Relaxed surfaces of AgInTeSe (I212121)

Miller indices refer to the conventional cell with roughly a = 6.4 Å, b = 6.5 Å, c = 12.5 Å. A slab's termination, or an adsorbate's site, needn't be the most stable one. Unless it was free, the lattice is the bulk crystal's, which may come from another functional.

A (011) slab (6 Ag, 6 In, 6 Se and 6 Te atoms), relaxed in r2SCAN+rVV10 with the first 10 atoms held:
24
Lattice="6.2387 0 0 3.1193 6.9002 0 0 0 30.4882" pbc="T T F"
Se 1.56 1.432 11.987
Ag 3.119 3.4 12.851
Te 7.872 5.655 13.472
Ag 6.239 1.01 14.094
Se 4.679 2.978 14.958
In 6.239 4.981 15.618
Te 1.486 0.225 16.298
In 3.119 2.369 16.977
Se 7.798 4.372 17.638
Ag 3.119 6.34 18.501
Te 7.316 2.703 7.339
Ag 3.106 1.331 8.258
Ag 2.67 4.274 8.841
Se 7.932 6.805 9.395
In 6.379 2.015 9.845
Te 4.669 4.112 10.662
In 6.225 6.336 11.338
Te 4.713 1.682 19.135
Ag 6.565 3.657 19.876
Se 4.855 5.719 20.412
In 3.069 0.955 21.283
In 2.747 5.298 21.803
Te 1.417 2.953 22.297
Se 4.82 0.313 23.054

A (102) slab (10 Ag, 10 In, 10 Se and 10 Te atoms), relaxed in r2SCAN+rVV10:
40
Lattice="6.3696 0 0 0 17.4803 0 0 0 23.3997" pbc="T T F"
Te 3.049 3.376 6.76
Se 3.349 7.542 7.186
Se 3.097 16.252 7.219
Te 3.195 11.984 7.256
Ag 4.09 1.089 7.824
In 4.397 5.308 8.022
In 4.389 9.675 8.121
Ag 4.454 14.298 8.142
Te 0.122 1.179 9.272
Ag 2.204 3.143 9.347
Ag 1.746 7.235 9.292
In 1.706 16.335 9.314
Se 0.044 5.212 9.596
In 1.645 12.102 9.577
Te 0.256 9.629 9.665
Se 0.156 14.202 9.657
In 4.989 1.071 11.584
Se 3.383 3.174 11.7
Te 3.208 7.431 11.664
Ag 4.734 9.73 11.726
Se 3.21 11.914 11.7
Ag 4.734 14.098 11.674
Te 3.208 16.397 11.736
In 4.989 5.276 11.816
Se 0.156 9.626 13.743
Te 0.256 14.198 13.735
Se 0.044 1.136 13.804
In 1.645 11.726 13.823
Ag 2.204 3.204 14.052
Te 0.122 5.169 14.128
In 1.706 7.493 14.085
Ag 1.746 16.593 14.108
Ag 4.454 9.53 15.258
In 4.389 14.152 15.279
In 4.397 1.039 15.378
Ag 4.09 5.258 15.576
Te 3.195 11.844 16.144
Se 3.097 7.575 16.18
Se 3.349 16.286 16.214
Te 3.049 2.971 16.64

A (101) slab (6 Ag, 6 In, 6 Se and 6 Te atoms), relaxed in r2SCAN+rVV10 with the first 12 atoms held:
24
Lattice="6.3696 0 0 -3.1848 6.8702 0 0 0 30.5296" pbc="T T F"
Se -0.082 6.162 11.435
Ag 1.592 4.253 12.212
Te 0 2.052 12.759
In -1.592 6.766 13.493
Se 3.267 4.746 14.214
In 4.777 2.726 14.935
Te 3.185 0.569 15.669
Ag 1.592 5.238 16.215
Se -0.082 3.329 16.993
Ag 1.592 1.421 17.771
Te 3.185 6.09 18.317
In -1.592 3.933 19.051
Te 0.088 5 7.213
Se -0.016 0.66 8.481
In 1.126 2.944 8.628
In -1.574 5.675 9.307
Te 3.326 3.409 10.19
Ag 4.871 1.086 10.611
Se 3.295 1.88 19.731
In 1.635 6.751 20.557
Te 0.119 4.466 21.221
Ag 1.302 1.85 21.332
Ag -1.815 5.946 22.194
Se 5.909 0.641 22.747

A (110) slab (6 Ag, 6 In, 6 Se and 6 Te atoms), relaxed in r2SCAN+rVV10 with the first 8 atoms held:
24
Lattice="7.5725 0 0 -2.3236 7.2072 0 0 0 25.6526" pbc="T T F"
Ag 1.759 0.126 11.714
Se 2.016 2.769 11.657
In 4.485 3.656 11.714
Se 4.572 6.278 11.772
Ag 0.866 3.477 13.943
Te 0.763 6.246 13.89
In 3.389 7.154 13.943
Te 5.771 2.726 13.996
Se 4.657 6.536 6.864
Se 1.943 2.853 7.371
In 1.458 0.358 7.864
Ag 4.213 4.237 7.917
Ag 3.879 6.986 9.298
Te 5.803 2.644 9.48
In 0.799 3.728 9.528
Te 1.033 6.499 9.55
Se 4.657 6.202 16.022
In 1.811 0.065 16.168
Se 2.072 2.678 16.165
Ag 4.748 3.414 16.512
Ag 5.422 0.301 17.629
In 0.264 3.696 17.702
Te 0.725 6.322 18.467
Te 5.706 2.637 18.949
